Relaxed structures from a DFT study of one He atom in organosilicate glass (SiCOH) with CH2 as a quarter of its bridges (modelled as Si32C16O48H32)

They can include metastable forms, forms that only their symmetry keeps from distorting, and reference structures, such as a clean host or a free molecule. Many lattices were held, and may come from another functional. Learned potentials proposed many of the starting structures, and made any amorphous part.

A cell of the film with one added He (16 C, 32 H, 1 He, 48 O and 32 Si atoms), relaxed in r2SCAN+rVV10:
129
Lattice="11.7516 0.0653 0.281 0.067 12.158 -0.0849 0.2799 -0.0834 11.991" pbc="T T T"
H 5.143 3.317 0.159
O 7.234 6.011 0.17
H 4.802 8.007 0.16
C 4.559 11.666 0.173
H 5.147 0.385 0.346
Si 2.796 6.605 0.546
O 1.987 0.646 0.622
C 4.569 7.091 0.719
Si 8.141 7.224 0.761
C 5.24 4.083 0.941
O 7.261 10.429 0.907
Si 1.696 2.178 1.053
O 0.162 10.879 1.131
O 1.718 7.678 1.156
O 2.671 5.241 1.453
H 6.092 3.786 1.567
O 9.436 6.654 1.551
Si 10.307 11.138 1.563
H 9.374 1.284 1.81
O 0.279 2.22 1.797
H 4.749 7.301 1.779
O 7.173 7.989 1.844
Si 4.229 11.025 1.882
O 2.895 2.705 2.01
Si 3.712 4.116 1.995
O 2.698 10.53 2.001
Si 6.746 9.521 2.151
O 5.158 9.729 2.267
O 9.778 9.851 2.444
Si 1.151 10.734 2.439
C 9.825 0.574 2.515
Si 1.148 7.791 2.678
O 4.5 0.007 3.074
Si 10.038 6.516 3.064
O 11.618 6.882 3.098
O 0.716 9.297 3.088
H 9.066 0.364 3.281
Si 11.324 1.4 3.284
O 4.149 4.437 3.534
O 9.85 4.96 3.515
C 0.762 0.015 3.63
O 7.457 9.901 3.563
O 2.367 7.386 3.663
Si 9.02 9.444 3.824
H 1.705 0.509 3.9
C 9.125 7.641 4.218
H 8.096 7.264 4.299
H 0.426 11.802 4.5
Si 4.619 0.489 4.609
H 0.413 2.794 4.594
O 4.187 2.056 4.654
C 11.109 2.58 4.709
H 4.977 6.776 4.711
Si 4.703 3.568 4.782
O 6.332 3.584 4.809
H 7.063 0.749 4.893
Si 10.142 4.139 4.895
O 9.573 10.339 5.062
Si 2.62 7.083 5.232
H 9.6 7.508 5.199
H 6.552 11.325 5.319
C 6.256 0.24 5.434
O 3.566 11.873 5.443
O 1.799 5.71 5.542
H 10.841 1.978 5.589
C 4.411 6.981 5.631
O 8.761 3.777 5.661
O 10.938 5.208 5.853
H 4.735 7.962 6.001
Si 7.229 3.815 6.182
O 4.246 4.23 6.189
O 1.982 8.243 6.193
H 7.186 6.284 6.411
Si 0.535 5.28 6.458
O 11.179 8.894 6.612
Si 10.134 10.132 6.569
Si 4.856 5.631 6.82
O 2.047 1.432 6.931
C 6.715 5.443 6.937
O 10.937 11.502 6.941
Si 3.175 0.272 7.024
O 0.897 3.815 7.023
Si 6.163 0.845 7.205
Si 0.7 8.273 7.188
H 7.907 9.383 7.306
C 6.953 2.502 7.48
O 4.567 0.874 7.612
Si 0.994 2.384 7.703
C 0.32 6.56 7.777
C 8.784 9.821 7.801
O 2.679 11.22 7.84
H 7.947 2.296 7.909
O 11.271 1.759 7.986
H 7.052 5.482 7.981
O 6.942 11.951 8.164
H 6.379 2.966 8.298
O 4.129 5.843 8.268
Si 10.889 0.243 8.383
O 1.014 9.268 8.438
H 11.071 6.574 8.503
H 9.167 9.048 8.482
H 1.039 6.324 8.573
Si 8.243 11.269 8.828
Si 1.598 10.708 8.943
O 9.406 0.192 9.024
O 0.336 11.747 9.02
O 1.434 2.57 9.233
O 3.748 3.698 9.802
Si 4.036 5.304 9.798
O 3.374 1.138 10.348
Si 2.664 2.595 10.257
H 2.563 7.195 10.272
O 7.9 10.796 10.346
O 5.506 5.499 10.483
H 8.341 7.987 10.497
H 3.203 9.8 10.457
C 2.426 10.571 10.574
He 10.685 4.243 10.719
H 1.754 5.674 10.653
C 2.71 6.208 10.737
H 9.966 8.172 11.154
H 1.713 10.185 11.316
Si 3.254 12.056 11.338
C 8.901 8.308 11.386
H 5.396 10.851 11.571
O 2.012 2.992 11.69
Si 8.58 10.122 11.658
Si 5.909 5.616 12.078
O 9.945 10.913 12.06

A cell of the film with one added He (16 C, 32 H, 1 He, 48 O and 32 Si atoms), relaxed in r2SCAN+rVV10:
129
Lattice="11.7516 0.0653 0.281 0.067 12.158 -0.0849 0.2799 -0.0834 11.991" pbc="T T T"
H 5.138 3.317 0.159
O 7.236 6.008 0.18
H 4.804 8.004 0.164
C 4.563 11.667 0.179
H 5.153 0.385 0.35
O 1.99 0.646 0.622
Si 2.798 6.601 0.551
C 4.571 7.089 0.725
Si 8.139 7.226 0.768
C 5.24 4.079 0.944
O 7.263 10.431 0.918
Si 1.702 2.178 1.057
O 0.164 10.879 1.137
O 1.721 7.676 1.161
O 2.672 5.239 1.461
H 6.092 3.776 1.567
O 9.437 6.658 1.556
Si 10.309 11.14 1.571
H 9.382 1.289 1.81
O 0.282 2.221 1.795
H 4.751 7.3 1.784
O 7.171 7.989 1.851
Si 4.233 11.028 1.888
O 2.897 2.704 2.019
Si 3.714 4.114 2
O 2.701 10.535 2.006
Si 6.745 9.521 2.16
O 5.157 9.729 2.272
Si 1.153 10.736 2.444
C 9.829 0.579 2.519
O 9.78 9.858 2.458
Si 1.151 7.791 2.683
O 4.507 0.008 3.08
Si 10.038 6.521 3.07
O 11.618 6.886 3.103
O 0.723 9.298 3.093
H 9.067 0.373 3.283
Si 11.329 1.404 3.286
O 4.154 4.438 3.538
O 9.851 4.963 3.52
C 0.765 0.018 3.635
O 7.456 9.901 3.572
O 2.369 7.38 3.667
Si 9.019 9.447 3.835
H 1.709 0.512 3.903
C 9.124 7.644 4.224
H 8.095 7.267 4.302
H 0.429 11.808 4.505
Si 4.625 0.492 4.615
H 0.423 2.807 4.586
O 4.194 2.06 4.659
C 11.119 2.587 4.709
H 4.979 6.789 4.717
Si 4.712 3.571 4.785
O 6.341 3.589 4.813
H 7.069 0.75 4.903
Si 10.147 4.143 4.9
O 9.567 10.34 5.076
Si 2.621 7.083 5.237
H 9.596 7.508 5.207
H 6.556 11.327 5.33
C 6.26 0.243 5.443
O 3.57 11.878 5.447
H 10.859 1.986 5.593
O 1.806 5.709 5.551
C 4.413 6.987 5.638
O 8.769 3.776 5.669
O 10.944 5.213 5.856
H 4.733 7.969 6.01
Si 7.235 3.819 6.187
O 4.254 4.235 6.192
O 1.978 8.246 6.192
H 7.193 6.289 6.409
Si 0.539 5.281 6.465
O 11.174 8.893 6.623
Si 10.131 10.132 6.581
Si 4.862 5.636 6.823
O 2.052 1.439 6.935
C 6.722 5.45 6.938
Si 3.178 0.276 7.029
O 0.895 3.816 7.032
O 10.937 11.499 6.952
Si 6.165 0.851 7.213
Si 0.7 8.274 7.193
H 7.902 9.391 7.319
C 6.954 2.509 7.487
O 4.569 0.877 7.618
Si 0.997 2.385 7.71
C 0.327 6.561 7.785
C 8.781 9.825 7.814
O 2.678 11.224 7.842
H 7.946 2.304 7.92
O 11.275 1.757 7.991
H 7.06 5.492 7.981
O 6.945 11.959 8.174
H 6.376 2.975 8.301
O 4.138 5.846 8.272
Si 10.892 0.242 8.392
O 1.018 9.27 8.441
H 11.08 6.573 8.516
H 9.161 9.05 8.495
H 1.051 6.326 8.576
Si 8.244 11.276 8.839
Si 1.602 10.709 8.948
O 9.409 0.195 9.035
O 0.338 11.747 9.029
O 1.435 2.568 9.241
O 3.753 3.697 9.798
Si 4.042 5.303 9.8
O 3.38 1.137 10.35
Si 2.671 2.595 10.26
H 2.564 7.19 10.277
O 7.899 10.804 10.358
O 5.51 5.498 10.489
H 8.315 7.993 10.508
H 3.211 9.8 10.458
C 2.433 10.57 10.576
H 1.759 5.668 10.657
C 2.714 6.204 10.742
H 9.952 8.168 11.141
H 1.722 10.183 11.319
Si 3.259 12.056 11.341
He 10.946 4.381 11.36
C 8.891 8.309 11.39
H 5.399 10.85 11.578
O 2.025 2.994 11.694
Si 8.579 10.124 11.667
Si 5.912 5.613 12.084
O 9.948 10.909 12.069

A cell of the film with one added He (16 C, 32 H, 1 He, 48 O and 32 Si atoms), relaxed in r2SCAN+rVV10:
129
Lattice="11.7516 0.0653 0.281 0.067 12.158 -0.0849 0.2799 -0.0834 11.991" pbc="T T T"
H 5.14 3.316 0.155
O 7.234 6.01 0.17
H 4.802 8.006 0.159
C 4.559 11.662 0.173
H 5.151 0.378 0.344
Si 2.797 6.604 0.546
O 1.989 0.646 0.622
C 4.57 7.09 0.718
Si 8.141 7.224 0.761
C 5.241 4.082 0.938
O 7.26 10.428 0.907
Si 1.698 2.178 1.054
O 0.162 10.879 1.131
O 1.72 7.677 1.158
O 2.672 5.241 1.454
H 6.093 3.783 1.563
O 9.436 6.653 1.551
Si 10.307 11.139 1.563
H 9.377 1.287 1.807
O 0.28 2.22 1.796
H 4.751 7.299 1.777
O 7.173 7.988 1.845
Si 4.229 11.023 1.883
O 2.897 2.705 2.012
Si 3.714 4.115 1.995
O 2.698 10.529 2.002
Si 6.746 9.52 2.151
O 5.157 9.727 2.267
O 9.777 9.853 2.444
Si 1.15 10.734 2.439
C 9.826 0.576 2.514
Si 1.148 7.791 2.679
O 4.501 0.005 3.073
Si 10.038 6.517 3.064
O 11.618 6.881 3.098
O 0.715 9.296 3.087
H 9.064 0.367 3.278
Si 11.325 1.4 3.284
O 4.153 4.437 3.533
O 9.849 4.96 3.517
C 0.762 0.015 3.63
O 7.457 9.9 3.563
O 2.367 7.384 3.665
Si 9.02 9.445 3.824
H 1.705 0.509 3.899
C 9.126 7.643 4.218
H 8.098 7.266 4.301
H 0.426 11.803 4.5
Si 4.619 0.489 4.609
H 0.414 2.795 4.594
O 4.19 2.057 4.652
C 11.11 2.58 4.709
H 4.978 6.776 4.711
Si 4.706 3.568 4.781
O 6.336 3.585 4.811
H 7.063 0.748 4.895
Si 10.143 4.14 4.897
O 9.57 10.342 5.063
Si 2.621 7.083 5.234
H 9.603 7.51 5.198
H 6.552 11.324 5.32
C 6.255 0.239 5.435
O 3.565 11.876 5.442
O 1.801 5.711 5.546
H 10.842 1.978 5.589
C 4.412 6.981 5.631
O 8.764 3.778 5.665
O 10.941 5.209 5.853
H 4.738 7.962 6.001
Si 7.231 3.815 6.185
O 4.247 4.23 6.188
O 1.984 8.245 6.194
H 7.189 6.284 6.42
Si 0.535 5.283 6.461
O 11.181 8.9 6.608
Si 10.134 10.136 6.568
Si 4.856 5.63 6.82
O 2.046 1.439 6.926
C 6.715 5.442 6.941
O 10.935 11.506 6.941
Si 3.173 0.277 7.022
O 0.896 3.82 7.033
Si 6.161 0.845 7.206
Si 0.7 8.277 7.187
H 7.91 9.381 7.309
C 6.955 2.5 7.481
O 4.565 0.877 7.61
Si 0.994 2.385 7.705
C 0.316 6.566 7.777
C 8.785 9.823 7.802
O 2.673 11.228 7.839
H 7.949 2.291 7.907
O 11.27 1.761 7.986
H 7.048 5.477 7.987
O 6.939 11.949 8.165
H 6.384 2.964 8.301
O 4.127 5.843 8.267
Si 10.887 0.246 8.384
O 1.014 9.272 8.437
H 11.063 6.583 8.494
H 9.172 9.052 8.484
H 1.028 6.33 8.578
Si 8.241 11.271 8.828
Si 1.596 10.712 8.943
O 9.402 0.195 9.023
O 0.331 11.748 9.022
O 1.434 2.563 9.236
O 3.747 3.698 9.799
He 9.593 4.232 9.769
Si 4.035 5.304 9.796
Si 2.667 2.594 10.258
H 2.56 7.194 10.273
O 7.899 10.796 10.346
O 3.38 1.139 10.351
O 5.505 5.499 10.481
H 8.338 7.986 10.497
H 3.2 9.801 10.455
C 2.425 10.573 10.573
H 1.754 5.671 10.655
C 2.71 6.207 10.738
H 9.965 8.171 11.152
H 1.712 10.188 11.314
Si 3.256 12.056 11.339
C 8.9 8.307 11.385
H 5.392 10.843 11.571
O 2.015 2.992 11.691
Si 8.579 10.121 11.658
Si 5.91 5.615 12.076
O 9.945 10.912 12.06

A cell of the film with one added He (16 C, 32 H, 1 He, 48 O and 32 Si atoms), relaxed in r2SCAN+rVV10:
129
Lattice="11.7516 0.0653 0.281 0.067 12.158 -0.0849 0.2799 -0.0834 11.991" pbc="T T T"
H 5.141 3.318 0.153
O 7.234 6.012 0.168
H 4.803 8.007 0.157
C 4.557 11.666 0.171
H 5.148 0.384 0.343
Si 2.796 6.605 0.543
O 1.984 0.646 0.617
C 4.569 7.09 0.717
Si 8.138 7.226 0.759
C 5.241 4.082 0.937
O 7.259 10.432 0.91
Si 1.695 2.178 1.05
O 0.16 10.88 1.132
O 1.719 7.678 1.155
O 2.671 5.24 1.449
O 9.434 6.655 1.547
H 6.092 3.782 1.562
Si 10.305 11.14 1.566
H 9.371 1.287 1.814
O 0.277 2.22 1.793
H 4.75 7.299 1.776
O 7.171 7.99 1.843
Si 4.228 11.026 1.88
O 2.895 2.705 2.006
Si 3.712 4.115 1.991
O 2.696 10.534 2
Si 6.743 9.521 2.151
O 5.154 9.728 2.264
O 9.775 9.855 2.448
Si 1.149 10.736 2.439
C 9.824 0.577 2.518
Si 1.147 7.792 2.676
O 4.504 0.007 3.072
Si 10.036 6.518 3.061
O 11.616 6.884 3.095
O 0.717 9.297 3.087
H 9.066 0.367 3.285
Si 11.325 1.402 3.283
O 4.149 4.437 3.529
O 9.849 4.961 3.513
C 0.761 0.017 3.631
O 7.453 9.9 3.564
O 2.366 7.383 3.661
Si 9.016 9.444 3.826
H 1.705 0.511 3.898
C 9.122 7.641 4.215
H 8.093 7.263 4.293
H 0.426 11.805 4.501
Si 4.62 0.49 4.607
H 0.417 2.802 4.587
O 4.188 2.057 4.651
C 11.113 2.585 4.706
H 4.975 6.784 4.709
Si 4.704 3.569 4.778
O 6.333 3.585 4.806
H 7.065 0.751 4.894
Si 10.142 4.142 4.893
O 9.566 10.337 5.067
Si 2.618 7.083 5.23
H 9.595 7.506 5.197
H 6.553 11.327 5.32
C 6.256 0.242 5.435
O 3.567 11.875 5.441
O 1.8 5.71 5.542
H 10.849 1.984 5.589
C 4.409 6.984 5.63
O 8.763 3.776 5.659
O 10.937 5.212 5.851
H 4.731 7.966 6.002
Si 7.23 3.817 6.179
O 4.247 4.233 6.185
O 1.977 8.245 6.188
H 7.188 6.286 6.403
Si 0.534 5.281 6.457
O 11.172 8.891 6.614
Si 10.129 10.13 6.572
Si 4.857 5.633 6.816
O 2.048 1.436 6.926
C 6.716 5.446 6.931
O 10.935 11.498 6.943
Si 3.175 0.274 7.022
O 0.892 3.814 7.021
Si 6.162 0.848 7.205
Si 0.697 8.274 7.187
H 7.903 9.383 7.314
C 6.952 2.505 7.479
O 4.566 0.875 7.611
Si 0.993 2.383 7.699
C 0.323 6.56 7.777
C 8.78 9.823 7.807
O 2.675 11.223 7.836
H 7.946 2.299 7.908
O 11.271 1.756 7.982
H 7.054 5.487 7.975
O 6.941 11.956 8.166
H 6.379 2.971 8.296
O 4.132 5.843 8.265
Si 10.889 0.241 8.383
O 1.013 9.27 8.435
H 11.077 6.572 8.51
H 9.165 9.051 8.489
H 1.049 6.324 8.568
Si 8.241 11.274 8.831
Si 1.597 10.709 8.941
O 9.406 0.194 9.025
O 0.334 11.748 9.022
O 1.43 2.569 9.231
O 3.745 3.699 9.799
Si 4.036 5.304 9.794
O 3.373 1.139 10.345
Si 2.662 2.596 10.254
H 2.565 7.198 10.269
O 7.897 10.803 10.349
O 5.506 5.497 10.48
H 8.328 7.994 10.499
H 3.202 9.799 10.456
H 1.754 5.678 10.649
C 2.426 10.571 10.571
C 2.711 6.211 10.734
He 10.43 2.749 11.084
H 9.958 8.175 11.145
H 1.712 10.187 11.312
Si 3.253 12.057 11.335
C 8.895 8.312 11.385
H 5.392 10.849 11.569
O 2.008 2.992 11.686
Si 8.577 10.126 11.66
Si 5.91 5.615 12.075
O 9.943 10.916 12.063

A cell of the film with one added He (16 C, 32 H, 1 He, 48 O and 32 Si atoms), relaxed in r2SCAN+rVV10:
129
Lattice="11.7516 0.0653 0.281 0.067 12.158 -0.0849 0.2799 -0.0834 11.991" pbc="T T T"
H 5.148 3.338 0.15
O 7.241 6.034 0.161
H 4.81 8.027 0.158
C 4.562 11.667 0.183
H 5.164 0.377 0.348
Si 2.804 6.625 0.549
O 1.995 0.664 0.633
C 4.577 7.11 0.717
Si 8.146 7.244 0.764
C 5.251 4.102 0.933
O 7.259 10.445 0.918
Si 1.707 2.197 1.064
O 0.162 10.901 1.141
O 1.728 7.696 1.164
O 2.682 5.26 1.455
H 6.104 3.802 1.555
O 9.436 6.665 1.556
Si 10.307 11.167 1.574
H 9.384 1.316 1.822
O 0.293 2.241 1.812
H 4.761 7.318 1.776
O 7.176 8.003 1.849
Si 4.231 11.034 1.893
O 2.911 2.725 2.014
Si 3.727 4.136 1.993
O 2.698 10.547 2.014
Si 6.745 9.533 2.16
O 5.155 9.735 2.277
Si 1.15 10.751 2.449
C 9.832 0.604 2.528
O 9.776 9.88 2.453
Si 1.151 7.806 2.683
O 4.511 0.016 3.083
Si 10.04 6.534 3.069
O 11.621 6.896 3.096
O 0.715 9.311 3.092
H 9.071 0.397 3.293
Si 11.334 1.423 3.298
O 4.17 4.459 3.529
O 9.85 4.979 3.529
C 0.763 0.03 3.644
O 7.454 9.913 3.572
O 2.364 7.395 3.673
Si 9.02 9.467 3.832
H 1.708 0.517 3.919
C 9.133 7.664 4.223
H 8.105 7.286 4.31
H 0.421 11.817 4.511
Si 4.626 0.508 4.615
O 4.204 2.078 4.648
H 0.427 2.824 4.601
C 11.123 2.605 4.721
H 4.974 6.815 4.715
Si 4.721 3.59 4.779
O 6.349 3.605 4.814
H 7.072 0.75 4.914
Si 10.15 4.161 4.909
O 9.565 10.365 5.07
Si 2.619 7.105 5.244
H 9.612 7.532 5.202
H 6.542 11.336 5.349
O 3.564 11.903 5.447
C 6.255 0.254 5.453
H 10.86 2.005 5.605
O 1.809 5.729 5.568
C 4.411 7.01 5.639
O 8.774 3.796 5.681
O 10.948 5.233 5.862
H 4.733 7.989 6.015
Si 7.237 3.838 6.192
O 4.257 4.253 6.183
O 1.974 8.271 6.193
H 7.193 6.308 6.411
Si 0.537 5.309 6.479
O 11.172 8.928 6.623
Si 10.123 10.163 6.577
Si 4.86 5.654 6.819
O 2.04 1.472 6.916
C 6.719 5.469 6.94
O 10.924 11.533 6.949
Si 3.166 0.31 7.023
O 0.891 3.852 7.068
Si 6.155 0.873 7.219
Si 0.696 8.306 7.194
H 7.891 9.424 7.305
C 6.952 2.527 7.49
O 4.557 0.912 7.615
Si 0.992 2.407 7.716
C 0.314 6.597 7.788
C 8.768 9.853 7.806
O 2.663 11.267 7.845
H 7.944 2.316 7.921
O 11.267 1.786 7.996
H 7.055 5.512 7.984
O 6.925 11.982 8.188
H 6.379 2.995 8.306
O 4.129 5.861 8.265
Si 10.878 0.271 8.393
O 1.018 9.3 8.441
H 11.062 6.613 8.508
H 9.144 9.074 8.484
H 1.029 6.363 8.589
He 5.287 9.193 8.786
Si 8.231 11.299 8.84
Si 1.591 10.743 8.95
O 9.393 0.224 9.031
O 0.319 11.77 9.032
O 1.441 2.554 9.247
O 3.742 3.721 9.801
Si 4.037 5.325 9.796
Si 2.673 2.609 10.268
H 2.573 7.222 10.277
O 3.401 1.162 10.37
O 7.898 10.819 10.358
O 5.508 5.518 10.478
H 8.358 8.013 10.503
H 3.182 9.818 10.468
C 2.418 10.602 10.58
H 1.757 5.703 10.654
C 2.716 6.233 10.739
H 9.979 8.204 11.17
H 1.698 10.229 11.32
Si 3.262 12.074 11.35
C 8.912 8.334 11.396
H 5.385 10.841 11.581
O 2.018 3.01 11.698
Si 8.58 10.146 11.67
Si 5.917 5.636 12.071
O 9.941 10.945 12.073

A cell of the film with one added He (16 C, 32 H, 1 He, 48 O and 32 Si atoms), relaxed in r2SCAN+rVV10:
129
Lattice="11.7516 0.0653 0.281 0.067 12.158 -0.0849 0.2799 -0.0834 11.991" pbc="T T T"
H 5.112 3.301 0.139
O 7.216 5.99 0.162
H 4.786 7.988 0.15
C 4.546 11.648 0.165
H 5.136 0.366 0.336
Si 2.779 6.588 0.536
O 1.973 0.63 0.609
C 4.553 7.072 0.709
Si 8.121 7.206 0.752
C 5.219 4.062 0.925
O 7.246 10.411 0.9
Si 1.68 2.162 1.041
O 1.704 7.662 1.148
O 0.148 10.861 1.121
O 2.653 5.225 1.444
H 6.072 3.754 1.544
O 9.417 6.635 1.541
Si 10.293 11.12 1.553
H 9.36 1.268 1.794
O 0.261 2.202 1.781
H 4.734 7.281 1.768
O 7.155 7.971 1.835
Si 4.216 11.01 1.874
O 2.876 2.689 2.002
Si 3.695 4.098 1.984
O 2.684 10.518 1.994
Si 6.729 9.503 2.143
O 5.141 9.711 2.257
O 9.763 9.835 2.436
Si 1.136 10.719 2.429
C 9.809 0.558 2.502
Si 1.131 7.775 2.669
O 4.56 12.149 2.979
Si 10.019 6.501 3.054
O 11.599 6.867 3.086
O 0.703 9.281 3.079
H 9.048 0.349 3.266
Si 11.308 1.384 3.271
O 4.136 4.421 3.521
O 9.831 4.945 3.509
C 0.745 0.001 3.62
O 7.44 9.885 3.553
O 2.347 7.364 3.655
Si 9.003 9.429 3.815
H 1.688 0.494 3.889
C 9.107 7.626 4.208
H 8.078 7.249 4.288
H 0.409 11.789 4.489
Si 4.607 0.474 4.6
O 4.177 2.042 4.642
H 0.399 2.784 4.575
C 11.095 2.567 4.695
H 4.956 6.77 4.701
Si 4.691 3.555 4.771
O 6.32 3.571 4.8
H 7.051 0.733 4.893
Si 10.125 4.123 4.888
O 9.554 10.325 5.053
Si 2.599 7.067 5.224
H 9.581 7.491 5.19
H 6.537 11.31 5.319
C 6.241 0.225 5.432
O 3.55 11.86 5.429
O 1.783 5.693 5.539
H 10.834 1.964 5.578
C 4.391 6.97 5.622
O 8.747 3.757 5.657
O 10.922 5.192 5.846
H 4.713 7.951 5.994
Si 7.213 3.802 6.175
O 4.232 4.218 6.177
O 1.957 8.23 6.18
H 7.171 6.272 6.396
Si 0.517 5.265 6.454
O 11.153 8.879 6.608
Si 10.111 10.118 6.561
Si 4.84 5.619 6.808
O 2.025 1.422 6.907
C 6.699 5.433 6.925
O 10.915 11.486 6.933
Si 3.153 0.262 7.008
O 0.877 3.803 7.027
Si 6.14 0.835 7.201
Si 0.678 8.26 7.18
H 7.88 9.373 7.296
C 6.93 2.492 7.475
O 4.543 0.865 7.601
Si 0.975 2.366 7.692
C 0.302 6.548 7.771
C 8.757 9.811 7.79
O 2.651 11.213 7.824
H 7.921 2.286 7.91
O 11.251 1.743 7.975
H 7.037 5.474 7.969
O 6.915 11.943 8.166
H 6.353 2.959 8.289
O 4.114 5.832 8.256
Si 10.868 0.228 8.375
O 0.996 9.256 8.428
H 11.055 6.56 8.501
H 9.139 9.039 8.472
H 1.025 6.312 8.564
Si 8.219 11.259 8.82
Si 1.578 10.697 8.932
O 9.383 0.18 9.014
O 0.312 11.731 9.013
O 1.419 2.534 9.224
O 3.725 3.685 9.781
Si 4.018 5.29 9.784
Si 2.651 2.577 10.245
O 3.371 1.125 10.341
H 2.547 7.182 10.264
O 7.883 10.781 10.339
H 3.188 9.788 10.439
O 5.487 5.481 10.472
H 8.311 7.971 10.489
H 1.736 5.662 10.642
C 2.413 10.56 10.559
C 2.693 6.194 10.727
He 7.724 1.861 11.104
H 9.941 8.151 11.135
H 1.702 10.173 11.302
Si 3.243 12.041 11.328
C 8.879 8.289 11.375
Si 8.563 10.104 11.649
H 5.381 10.831 11.563
O 2 2.977 11.678
O 9.931 10.892 12.05
Si 5.891 5.596 12.066

A cell of the film with one added He (16 C, 32 H, 1 He, 48 O and 32 Si atoms), relaxed in r2SCAN+rVV10:
129
Lattice="12.08 0.0068 0.0927 0.0092 11.5785 -0.2185 0.0942 -0.2168 11.8765" pbc="T T T"
O 8.805 7.129 0.038
O 8.527 0.616 0.191
H 10.279 3.94 0.349
O 2.382 2.033 0.388
H 1.283 9.534 0.399
C 6.633 5.423 0.466
Si 8.491 5.626 0.66
O 11.203 7.991 0.72
H 3.863 6.68 0.758
Si 3.256 0.82 1.023
Si 1.513 3.268 0.989
O 4.726 1.342 1.395
C 1.459 9.309 1.449
H 2.488 8.943 1.54
Si 11.399 1.448 1.679
O 7.145 2.215 1.729
Si 8.264 1.016 1.753
O 1.078 6.526 1.834
C 4.009 6.452 1.825
Si 0.262 7.954 1.812
O 0.315 2.693 1.91
O 2.419 4.208 1.901
H 6.853 10.659 1.901
Si 5.545 5.383 1.985
O 11.988 0.053 2.261
O 5.175 3.823 2.317
H 4.235 7.407 2.318
O 2.548 0.27 2.375
Si 5.652 2.278 2.377
Si 2.406 5.742 2.4
C 9.105 5.775 2.431
H 9.672 6.714 2.427
Si 1.277 10.865 2.4
C 9.79 1.765 2.479
H 9.617 2.847 2.498
C 7.599 11.172 2.53
H 9.839 4.996 2.675
H 8.395 10.438 2.721
O 6.367 5.998 3.268
H 9.889 1.454 3.529
H 10.683 8.903 3.47
C 11.573 8.265 3.578
Si 7.892 5.846 3.83
O 2.275 5.605 4.018
H 11.25 7.324 4.041
O 1.161 10.551 3.994
C 5.667 1.584 4.091
H 4.81 10.187 4.148
Si 6.746 0.065 4.354
H 4.643 1.365 4.42
O 8.041 4.402 4.616
O 2.098 8.168 4.576
Si 0.73 9.097 4.607
H 6.23 9.266 4.594
H 7.931 8.177 4.679
H 6.034 2.381 4.753
C 5.716 10.218 4.777
C 8.179 7.193 5.093
Si 2.203 6.668 5.209
H 9.266 7.222 5.284
O 7.963 0.364 5.45
O 0.874 6.46 6.123
O 3.505 6.498 6.13
H 0.545 1.827 6.245
Si 8.339 4.12 6.18
H 0.804 3.564 6.442
O 9.95 4.006 6.428
C 0.159 9.23 6.357
H 11.225 9.654 6.489
Si 5.075 10.222 6.503
O 7.666 2.709 6.612
Si 8.347 1.239 6.75
Si 7.467 6.894 6.796
O 4.055 8.98 6.773
O 9.953 1.45 6.926
C 0.418 2.666 6.943
O 5.874 7.12 6.942
H 0.827 9.921 6.891
O 4.255 0.034 6.979
O 7.692 5.296 7.061
He 4.856 3.983 7.18
Si 4.328 7.429 7.157
Si 0.249 7.562 7.163
Si 10.692 2.864 7.343
O 10.879 6.989 7.634
H 8.546 8.897 7.682
O 6.213 10.128 7.689
O 7.847 0.557 8.108
C 8.289 7.917 8.101
O 2.885 1.813 8.266
O 1.228 7.675 8.446
Si 3.854 0.546 8.478
Si 1.395 2.411 8.489
O 3.813 7.132 8.673
Si 6.788 11.254 8.731
Si 9.755 7.098 8.801
O 10.354 3.213 8.917
H 7.552 8.098 8.893
H 10.599 10.371 9.024
O 3.021 10.914 8.961
O 1.658 3.882 9.129
H 9.952 0.426 9.202
H 5.777 1.844 9.312
O 9.286 5.618 9.271
C 5.403 0.822 9.468
O 0.575 1.426 9.493
Si 2.432 7.417 9.484
C 10.375 11.241 9.655
O 7.622 10.525 9.929
Si 10.202 4.471 9.957
O 10.465 7.886 10.045
O 11.651 5.219 10.11
Si 1.103 4.819 10.314
O 2.04 6.147 10.424
O 2.638 8.743 10.397
Si 2.501 10.359 10.378
H 5.183 0.724 10.537
Si 11.918 0.37 10.57
O 0.945 10.769 10.592
Si 8.993 10.788 10.811
H 8.853 3.169 11.54
C 9.518 4.041 11.613
Si 10.036 8.012 11.607
O 3.416 10.994 11.57
O 1.061 3.954 11.663
H 6.42 6.051 11.709
O 9.386 9.498 11.743
H 6.518 4.3 11.759
O 11.496 1.14 11.933
